Relaxed structures from a DFT study of the etch step (*Si)3Si• + NF3(g) → (*Si)3SiF + NF2(g) (the dangling bond taking F from NF3) on Si(111), with one H on each top Si atom

They can include metastable forms, forms that only their symmetry keeps from distorting, and reference structures, such as a clean host or a free molecule. Many lattices were held, and may come from another functional. Learned potentials proposed many of the starting structures, and made any amorphous part.

A slab (3 F, 17 H, 1 N and 54 Si atoms, net moment 1 μB), relaxed in r2SCAN+rVV10 with the first 27 atoms held:
75
Lattice="11.531 0 0 -5.7655 9.9861 0 0 0 27.5" pbc="T T F"
H 1.922 1.11 6
H 5.765 1.11 6
H 9.609 1.11 6
H 0 4.438 6
H 3.844 4.438 6
H 7.687 4.438 6
H -1.922 7.767 6
H 1.922 7.767 6
H 5.766 7.767 6
Si 1.922 1.11 7.496
Si 5.765 1.11 7.496
Si 9.609 1.11 7.496
Si 0 4.438 7.496
Si 3.844 4.438 7.496
Si 7.687 4.438 7.496
Si -1.922 7.767 7.496
Si 1.922 7.767 7.496
Si 5.766 7.767 7.496
Si 0 0 8.28
Si 3.844 0 8.28
Si 7.687 0 8.28
Si -1.922 3.329 8.28
Si 1.922 3.329 8.28
Si 5.766 3.329 8.28
Si -3.844 6.657 8.28
Si 0 6.657 8.28
Si 3.844 6.657 8.28
Si -0.001 -0.001 10.627
Si 7.688 0 10.628
Si -1.922 3.328 10.628
Si 1.923 3.33 10.631
Si 5.765 3.33 10.632
Si -3.842 6.657 10.625
Si -0.002 6.657 10.625
Si 3.844 6.655 10.632
Si -1.922 9.984 10.622
Si 0.001 2.218 11.412
Si 3.844 2.214 11.412
Si 7.688 2.219 11.414
Si -1.922 5.547 11.412
Si 1.919 5.55 11.416
Si 5.769 5.55 11.417
Si -3.842 8.876 11.406
Si -0.001 8.876 11.406
Si 3.844 8.875 11.415
Si 0.001 2.219 13.763
Si 3.845 2.212 13.766
Si 7.688 2.219 13.764
Si -1.921 5.546 13.762
Si 1.919 5.549 13.773
Si 5.77 5.549 13.775
Si -3.84 8.877 13.754
Si 0 8.878 13.754
Si 3.845 8.876 13.768
Si 1.921 1.106 14.524
Si 5.769 1.105 14.525
Si 9.611 1.109 14.524
Si -0.001 4.436 14.529
Si 3.845 4.433 14.457
Si 7.692 4.436 14.529
Si -1.92 7.767 14.519
Si 1.918 7.771 14.523
Si 5.773 7.772 14.525
H 1.919 1.099 16.019
H 5.77 1.098 16.02
H 9.611 1.109 16.02
H -0.007 4.434 16.024
H 7.699 4.435 16.024
H -1.919 7.77 16.014
H 1.891 7.791 16.017
H 5.801 7.792 16.018
F 3.878 6.157 17.339
N 3.808 7.327 18.088
F 2.638 7.13 18.796
F 4.764 7.091 19.058

A slab (3 F, 17 H, 1 N and 54 Si atoms, net moment 1 μB), relaxed in r2SCAN+rVV10 with the first 27 atoms held:
75
Lattice="11.531 0 0 -5.7655 9.9861 0 0 0 27.5" pbc="T T F"
H 1.922 1.11 6
H 5.765 1.11 6
H 9.609 1.11 6
H 0 4.438 6
H 3.844 4.438 6
H 7.687 4.438 6
H -1.922 7.767 6
H 1.922 7.767 6
H 5.766 7.767 6
Si 1.922 1.11 7.496
Si 5.765 1.11 7.496
Si 9.609 1.11 7.496
Si 0 4.438 7.496
Si 3.844 4.438 7.496
Si 7.687 4.438 7.496
Si -1.922 7.767 7.496
Si 1.922 7.767 7.496
Si 5.766 7.767 7.496
Si 0 0 8.28
Si 3.844 0 8.28
Si 7.687 0 8.28
Si -1.922 3.329 8.28
Si 1.922 3.329 8.28
Si 5.766 3.329 8.28
Si -3.844 6.657 8.28
Si 0 6.657 8.28
Si 3.844 6.657 8.28
Si 0 -0.001 10.627
Si 7.688 0 10.628
Si -1.921 3.329 10.628
Si 1.921 3.328 10.628
Si 5.768 3.328 10.628
Si -3.842 6.657 10.628
Si 0 6.657 10.629
Si 3.844 6.659 10.628
Si -1.921 9.985 10.626
Si 0 2.218 11.413
Si 3.845 2.219 11.406
Si 7.69 2.218 11.415
Si -1.921 5.546 11.416
Si 1.925 5.546 11.413
Si 5.766 5.547 11.41
Si -3.842 8.877 11.411
Si 0.001 8.877 11.411
Si 3.845 8.876 11.416
Si 0.001 2.218 13.763
Si 3.846 2.207 13.755
Si 7.689 2.218 13.765
Si -1.92 5.546 13.766
Si 1.919 5.55 13.766
Si 5.775 5.551 13.762
Si -3.84 8.875 13.76
Si 0 8.876 13.759
Si 3.845 8.875 13.768
Si 1.922 1.106 14.524
Si 5.77 1.105 14.525
Si 9.612 1.108 14.526
Si 0.001 4.435 14.529
Si 3.849 4.431 14.495
Si 7.692 4.436 14.53
Si -1.919 7.766 14.525
Si 1.92 7.77 14.526
Si 5.771 7.77 14.526
H 1.926 1.105 16.018
H 5.765 1.102 16.02
H 9.613 1.11 16.021
H 0 4.436 16.024
H 7.691 4.439 16.024
H -1.918 7.769 16.02
H 1.897 7.78 16.019
H 5.79 7.774 16.019
F 3.853 4.412 16.116
N 3.795 6.715 17.864
F 2.71 6.027 18.3
F 4.837 6.025 18.391

A slab (3 F, 17 H, 1 N and 54 Si atoms, net moment 1 μB), relaxed in r2SCAN+rVV10 with the first 27 atoms held:
75
Lattice="11.531 0 0 -5.7655 9.9861 0 0 0 27.5" pbc="T T F"
H 1.922 1.11 6
H 5.765 1.11 6
H 9.609 1.11 6
H 0 4.438 6
H 3.844 4.438 6
H 7.687 4.438 6
H -1.922 7.767 6
H 1.922 7.767 6
H 5.766 7.767 6
Si 1.922 1.11 7.496
Si 5.765 1.11 7.496
Si 9.609 1.11 7.496
Si 0 4.438 7.496
Si 3.844 4.438 7.496
Si 7.687 4.438 7.496
Si -1.922 7.767 7.496
Si 1.922 7.767 7.496
Si 5.766 7.767 7.496
Si 0 0 8.28
Si 3.844 0 8.28
Si 7.687 0 8.28
Si -1.922 3.329 8.28
Si 1.922 3.329 8.28
Si 5.766 3.329 8.28
Si -3.844 6.657 8.28
Si 0 6.657 8.28
Si 3.844 6.657 8.28
Si 7.688 0 10.629
Si 11.53 0 10.626
Si -1.922 3.328 10.628
Si 1.923 3.329 10.631
Si 5.766 3.33 10.632
Si -3.841 6.658 10.625
Si -0.002 6.657 10.625
Si 3.844 6.656 10.632
Si -1.921 9.984 10.621
Si 0.001 2.219 11.413
Si 3.845 2.213 11.409
Si 7.688 2.219 11.415
Si -1.922 5.547 11.413
Si 1.919 5.55 11.415
Si 5.77 5.551 11.418
Si -3.842 8.877 11.402
Si 0 8.876 11.407
Si 3.844 8.875 11.416
Si -3.84 8.879 13.747
Si 0.002 2.219 13.764
Si 3.847 2.207 13.764
Si 7.689 2.219 13.765
Si -1.921 5.547 13.763
Si 1.919 5.549 13.773
Si 5.773 5.551 13.776
Si -0.001 8.876 13.755
Si 3.846 8.876 13.769
Si 3.847 4.43 14.443
Si 1.922 1.105 14.523
Si 5.771 1.104 14.526
Si 9.612 1.11 14.526
Si -0.001 4.436 14.53
Si 7.693 4.436 14.532
Si -1.923 7.768 14.518
Si 1.919 7.771 14.525
Si 5.776 7.775 14.523
H 1.922 1.095 16.018
H 5.771 1.097 16.021
H 9.613 1.111 16.022
H -0.005 4.435 16.025
H 7.701 4.434 16.027
H -1.937 7.777 16.013
H 1.893 7.792 16.019
H 5.815 7.81 16.016
N 3.915 6.302 17.313
F 2.868 5.54 17.801
F 5.013 5.612 17.792
F 3.881 7.397 18.161

A slab (3 F, 17 H, 1 N and 54 Si atoms, net moment 1 μB), relaxed in r2SCAN+rVV10 with the first 27 atoms held:
75
Lattice="11.531 0 0 -5.7655 9.9861 0 0 0 27.5" pbc="T T F"
H 1.922 1.11 6
H 5.765 1.11 6
H 9.609 1.11 6
H 0 4.438 6
H 3.844 4.438 6
H 7.687 4.438 6
H -1.922 7.767 6
H 1.922 7.767 6
H 5.766 7.767 6
Si 1.922 1.11 7.496
Si 5.765 1.11 7.496
Si 9.609 1.11 7.496
Si 0 4.438 7.496
Si 3.844 4.438 7.496
Si 7.687 4.438 7.496
Si -1.922 7.767 7.496
Si 1.922 7.767 7.496
Si 5.766 7.767 7.496
Si 0 0 8.28
Si 3.844 0 8.28
Si 7.687 0 8.28
Si -1.922 3.329 8.28
Si 1.922 3.329 8.28
Si 5.766 3.329 8.28
Si -3.844 6.657 8.28
Si 0 6.657 8.28
Si 3.844 6.657 8.28
Si -1.922 3.328 10.628
Si 1.923 3.327 10.629
Si 5.764 3.328 10.63
Si -3.841 6.659 10.625
Si -0.003 6.658 10.625
Si 3.844 6.659 10.632
Si -1.922 9.984 10.624
Si 1.925 9.984 10.63
Si 5.763 9.983 10.629
Si 0.001 2.217 11.409
Si 3.844 2.215 11.414
Si 7.687 2.218 11.41
Si -1.922 5.547 11.412
Si 1.92 5.547 11.408
Si 5.769 5.548 11.409
Si -3.843 8.876 11.409
Si -0.001 8.877 11.406
Si 3.844 8.875 11.431
Si 0.003 2.218 13.757
Si 3.846 2.21 13.772
Si 7.688 2.218 13.758
Si -1.921 5.548 13.762
Si 1.917 5.546 13.763
Si 5.774 5.547 13.764
Si -3.838 8.876 13.758
Si -0.001 8.875 13.753
Si 3.845 8.875 13.791
Si 3.846 4.437 14.449
Si 1.919 1.106 14.526
Si 5.773 1.103 14.526
Si 9.612 1.118 14.524
Si -0.002 4.434 14.522
Si 7.693 4.434 14.526
Si -1.918 7.767 14.525
Si 1.912 7.762 14.524
Si 5.778 7.763 14.526
H 1.914 1.101 16.021
H 5.78 1.094 16.021
H 9.612 1.162 16.018
H -0.006 4.433 16.017
H 7.694 4.431 16.021
H 1.863 7.741 16.016
H 5.821 7.742 16.019
H -1.911 7.777 16.021
N 3.83 8.812 17.59
F 3.798 7.553 18.162
F 2.778 9.438 18.236
F 4.924 9.377 18.222

A slab (3 F, 17 H, 1 N and 54 Si atoms, net moment 1 μB), relaxed in r2SCAN+rVV10 with the first 27 atoms held:
75
Lattice="11.531 0 0 -5.7655 9.9861 0 0 0 27.5" pbc="T T F"
H 1.922 1.11 6
H 5.765 1.11 6
H 9.609 1.11 6
H 0 4.438 6
H 3.844 4.438 6
H 7.687 4.438 6
H -1.922 7.767 6
H 1.922 7.767 6
H 5.766 7.767 6
Si 1.922 1.11 7.496
Si 5.765 1.11 7.496
Si 9.609 1.11 7.496
Si 0 4.438 7.496
Si 3.844 4.438 7.496
Si 7.687 4.438 7.496
Si -1.922 7.767 7.496
Si 1.922 7.767 7.496
Si 5.766 7.767 7.496
Si 0 0 8.28
Si 3.844 0 8.28
Si 7.687 0 8.28
Si -1.922 3.329 8.28
Si 1.922 3.329 8.28
Si 5.766 3.329 8.28
Si -3.844 6.657 8.28
Si 0 6.657 8.28
Si 3.844 6.657 8.28
Si -0.001 -0.001 10.627
Si 7.687 -0.001 10.628
Si -1.922 3.328 10.628
Si 1.923 3.33 10.631
Si 5.765 3.33 10.632
Si -3.843 6.658 10.626
Si -0.003 6.658 10.625
Si 3.844 6.654 10.632
Si -1.923 9.982 10.623
Si 0.001 2.218 11.412
Si 3.844 2.213 11.409
Si 7.687 2.218 11.412
Si -1.922 5.547 11.411
Si 5.769 5.549 11.419
Si 1.918 5.55 11.413
Si -3.844 8.875 11.411
Si -0.001 8.876 11.41
Si 3.844 8.874 11.413
Si 0.001 2.218 13.762
Si 3.846 2.212 13.762
Si 7.69 2.217 13.762
Si -1.922 5.547 13.76
Si 1.918 5.549 13.769
Si 5.769 5.548 13.778
Si -3.844 8.876 13.761
Si 0 8.875 13.759
Si 3.844 8.874 13.764
Si 1.923 1.108 14.522
Si 5.77 1.106 14.524
Si 9.611 1.107 14.523
Si -0.002 4.436 14.525
Si 3.841 4.432 14.451
Si 7.693 4.434 14.528
Si -1.921 7.766 14.521
Si 1.921 7.769 14.526
Si 5.767 7.77 14.531
H 1.931 1.119 16.017
H 5.771 1.104 16.019
H 9.611 1.107 16.018
H -0.008 4.435 16.02
H 7.709 4.427 16.023
H -1.922 7.766 16.017
H 1.911 7.779 16.021
H 5.776 7.787 16.025
F 5.505 5.149 17.626
F 3.643 6.222 17.588
N 4.593 5.75 18.48
F 5.256 6.913 18.818

A slab (3 F, 17 H, 1 N and 54 Si atoms, net moment 1 μB), relaxed in r2SCAN+rVV10 with the first 27 atoms held:
75
Lattice="11.531 0 0 -5.7655 9.9861 0 0 0 27.5" pbc="T T F"
H 1.922 1.11 6
H 5.765 1.11 6
H 9.609 1.11 6
H 0 4.438 6
H 3.844 4.438 6
H 7.687 4.438 6
H -1.922 7.767 6
H 1.922 7.767 6
H 5.766 7.767 6
Si 1.922 1.11 7.496
Si 5.765 1.11 7.496
Si 9.609 1.11 7.496
Si 0 4.438 7.496
Si 3.844 4.438 7.496
Si 7.687 4.438 7.496
Si -1.922 7.767 7.496
Si 1.922 7.767 7.496
Si 5.766 7.767 7.496
Si 0 0 8.28
Si 3.844 0 8.28
Si 7.687 0 8.28
Si -1.922 3.329 8.28
Si 1.922 3.329 8.28
Si 5.766 3.329 8.28
Si -3.844 6.657 8.28
Si 0 6.657 8.28
Si 3.844 6.657 8.28
Si -1.922 3.328 10.627
Si 1.923 3.328 10.63
Si 5.764 3.328 10.63
Si -3.841 6.658 10.625
Si -0.003 6.658 10.625
Si 3.844 6.659 10.633
Si -1.922 9.985 10.624
Si 1.925 9.985 10.63
Si 5.763 9.984 10.629
Si 0.001 2.218 11.41
Si 3.844 2.215 11.415
Si 7.687 2.218 11.411
Si -1.922 5.547 11.412
Si 1.92 5.548 11.409
Si 5.769 5.549 11.41
Si -3.843 8.877 11.407
Si 0 8.877 11.406
Si 3.844 8.876 11.431
Si 0.003 2.219 13.759
Si 3.846 2.213 13.774
Si 7.688 2.219 13.759
Si -1.921 5.546 13.761
Si 1.917 5.547 13.764
Si 5.774 5.549 13.766
Si -3.838 8.878 13.754
Si -0.001 8.877 13.753
Si 3.846 8.875 13.791
Si 1.92 1.106 14.526
Si 5.772 1.104 14.527
Si 9.611 1.118 14.526
Si -0.001 4.435 14.525
Si 3.846 4.44 14.454
Si 7.692 4.435 14.526
Si -1.919 7.766 14.519
Si 1.913 7.764 14.525
Si 5.78 7.765 14.526
H 1.913 1.097 16.022
H 5.781 1.095 16.022
H 9.61 1.157 16.02
H -0.002 4.434 16.02
H 7.693 4.436 16.021
H 1.866 7.747 16.018
H 5.825 7.75 16.019
H -1.917 7.77 16.014
N 3.814 8.724 17.652
F 3.82 7.419 18.113
F 2.746 9.261 18.348
F 4.89 9.265 18.333
